Relaxed point defects in Tl8Ge5O14 (R-3c)

Each is one defect in a periodic cell, named by the atoms that it adds and removes. Nearby atoms may have rearranged, and its site needn't be the most stable one. Unless it was free, the lattice is the bulk crystal's, which may come from another functional.

N in place of one O atom (Ge10NO27Tl16, charge -1), loosely relaxed in r2SCAN:
54
Lattice="-4.7857 -8.2892 0 -9.5715 0 0 -4.7857 -2.7631 -13.4872" pbc="T T T"
N -9.532 -5.535 -13.121
Tl -7.439 -5.059 -12.178
Tl -11.009 -3.918 -12.192
Tl -10.249 -7.574 -12.135
Ge -14.358 -8.273 -12.01
O -13.077 -9.357 -11.427
O -15.928 -8.845 -11.41
O -14.049 -6.623 -11.435
Tl -4.836 -2.762 -11.4
O -8.353 -6.867 -10.574
O -11.361 -5.873 -10.576
O -9.006 -3.772 -10.599
Ge -7.405 -8.248 -10.078
Ge -13.03 -6.021 -10.085
Ge -8.293 -2.262 -10.087
O -13.744 -4.506 -9.561
O -8.372 -9.609 -9.543
O -6.631 -2.416 -9.543
Tl -9.552 -5.495 -8.861
O -13.051 -7.234 -8.755
O -14.113 -9.932 -8.749
O -15.924 -7.665 -8.738
Ge -14.362 -8.275 -8.165
Tl -6.241 -4.501 -8.15
Tl -12.129 -3.131 -8.193
Tl -10.369 -8.926 -8.142
O -4.791 -2.777 -7.061
O -14.351 -8.271 -6.425
Tl -12.898 -6.55 -5.356
Tl -8.77 -2.128 -5.389
Tl -7.012 -7.917 -5.323
Ge -4.78 -2.775 -5.322
O -3.194 -3.358 -4.767
O -5.062 -1.111 -4.755
O -6.078 -3.849 -4.75
Tl -9.586 -5.549 -4.541
O -12.529 -8.631 -3.937
O -5.404 -6.564 -3.918
O -10.744 -1.44 -3.942
Ge -10.869 -8.838 -3.383
Ge -6.058 -5.019 -3.379
Ge -11.766 -2.765 -3.392
O -10.181 -7.323 -2.808
O -7.716 -5.176 -2.813
O -10.814 -4.132 -2.824
Tl -14.329 -8.301 -2.181
O -3.28 -2.079 -2.157
O -4.933 -4.418 -2.137
O -6.123 -1.819 -2.136
Tl -8.796 -3.399 -1.391
Ge -4.771 -2.773 -1.401
Tl -8.122 -7.277 -1.349
Tl -11.818 -5.931 -1.329
O -9.588 -5.515 -0.265

N in place of one O atom (Ge10NO27Tl16, charge +1), loosely relaxed in r2SCAN:
54
Lattice="-4.7857 -8.2892 0 -9.5715 0 0 -4.7857 -2.7631 -13.4872" pbc="T T T"
O -9.538 -5.449 -13.208
Tl -10.411 -7.581 -12.115
Tl -11.066 -3.761 -12.098
Ge -14.436 -8.307 -11.999
Tl -7.366 -5.107 -12.045
O -13.126 -9.36 -11.418
O -15.99 -8.913 -11.39
O -14.164 -6.642 -11.442
Tl -4.89 -2.719 -11.345
O -8.443 -6.916 -10.647
O -11.467 -5.84 -10.645
O -9.043 -3.781 -10.6
Ge -7.487 -8.276 -10.091
Ge -13.131 -6.008 -10.118
Ge -8.338 -2.264 -10.073
O -13.844 -4.486 -9.61
O -8.467 -9.62 -9.533
O -6.672 -2.428 -9.548
Tl -9.63 -5.532 -8.883
O -13.146 -7.192 -8.757
O -14.145 -9.928 -8.728
O -16.024 -7.675 -8.743
Ge -14.445 -8.263 -8.197
Tl -12.176 -3.16 -8.228
Tl -10.429 -8.965 -8.073
Tl -6.304 -4.498 -8.13
O -4.791 -2.841 -7.029
O -14.445 -8.278 -6.436
Tl -12.771 -6.503 -5.486
Ge -4.764 -2.8 -5.297
Tl -8.931 -2.049 -5.349
Tl -6.895 -7.857 -5.135
O -3.252 -3.497 -4.662
O -4.88 -1.106 -4.737
O -6.133 -3.73 -4.624
Tl -9.286 -5.486 -4.445
N -10.709 -1.367 -4.077
O -12.449 -8.69 -4.044
O -5.321 -6.473 -3.907
Ge -10.779 -8.778 -3.475
Ge -11.705 -2.782 -3.443
Ge -6.028 -4.966 -3.321
O -10.15 -7.2 -2.985
O -10.686 -4.144 -2.933
O -7.675 -5.185 -2.727
Tl -14.243 -8.324 -2.257
O -3.112 -2.182 -2.058
O -5.979 -1.617 -2.082
O -4.988 -4.371 -2.003
Ge -4.707 -2.699 -1.457
Tl -11.795 -5.918 -1.446
Tl -8.784 -3.398 -1.259
Tl -8.112 -7.281 -1.239
O -9.639 -5.541 -0.259

N in place of one O atom (Ge10NO27Tl16, atomic moments summing to 0.7 μB), relaxed in r2SCAN:
54
Lattice="-4.7857 -8.2892 0 -9.5715 0 0 -4.7857 -2.7631 -13.4872" pbc="T T T"
O -9.525 -5.488 -13.205
Tl -11.019 -3.742 -12.158
Tl -10.373 -7.597 -12.11
Tl -7.338 -5.089 -12.09
Ge -14.415 -8.278 -12.028
O -14.148 -6.611 -11.47
O -13.094 -9.313 -11.436
O -15.964 -8.889 -11.401
Tl -4.84 -2.692 -11.312
O -8.401 -6.888 -10.654
O -11.441 -5.799 -10.703
O -8.995 -3.746 -10.642
Ge -13.096 -5.987 -10.154
Ge -7.44 -8.243 -10.089
Ge -8.308 -2.224 -10.1
O -13.81 -4.482 -9.599
O -8.411 -9.581 -9.502
O -6.649 -2.379 -9.546
Tl -9.618 -5.503 -8.911
O -14.151 -9.9 -8.781
O -15.943 -7.606 -8.791
O -13.061 -7.207 -8.832
Ge -14.381 -8.229 -8.22
Tl -12.166 -3.15 -8.167
Tl -6.305 -4.499 -8.134
Tl -10.397 -8.942 -8.02
O -4.811 -2.851 -7.011
O -14.356 -8.222 -6.478
Tl -12.803 -6.528 -5.376
Tl -8.86 -2.039 -5.385
Ge -4.793 -2.842 -5.271
Tl -6.919 -7.94 -5.234
O -4.957 -1.157 -4.718
Tl -9.431 -5.559 -4.596
O -6.149 -3.8 -4.624
O -3.285 -3.533 -4.641
O -12.472 -8.672 -3.977
N -10.699 -1.444 -4.04
O -5.312 -6.526 -3.91
Ge -10.812 -8.819 -3.419
Ge -11.714 -2.83 -3.428
Ge -6.053 -5.046 -3.326
O -10.133 -7.286 -2.894
O -10.729 -4.196 -2.898
O -7.706 -5.269 -2.771
Tl -14.304 -8.37 -2.184
O -3.153 -2.214 -2.061
O -6.03 -1.707 -2.064
O -5.038 -4.435 -1.982
Tl -11.814 -5.955 -1.461
Ge -4.731 -2.763 -1.459
Tl -8.794 -3.451 -1.4
Tl -8.144 -7.306 -1.307
O -9.636 -5.541 -0.28
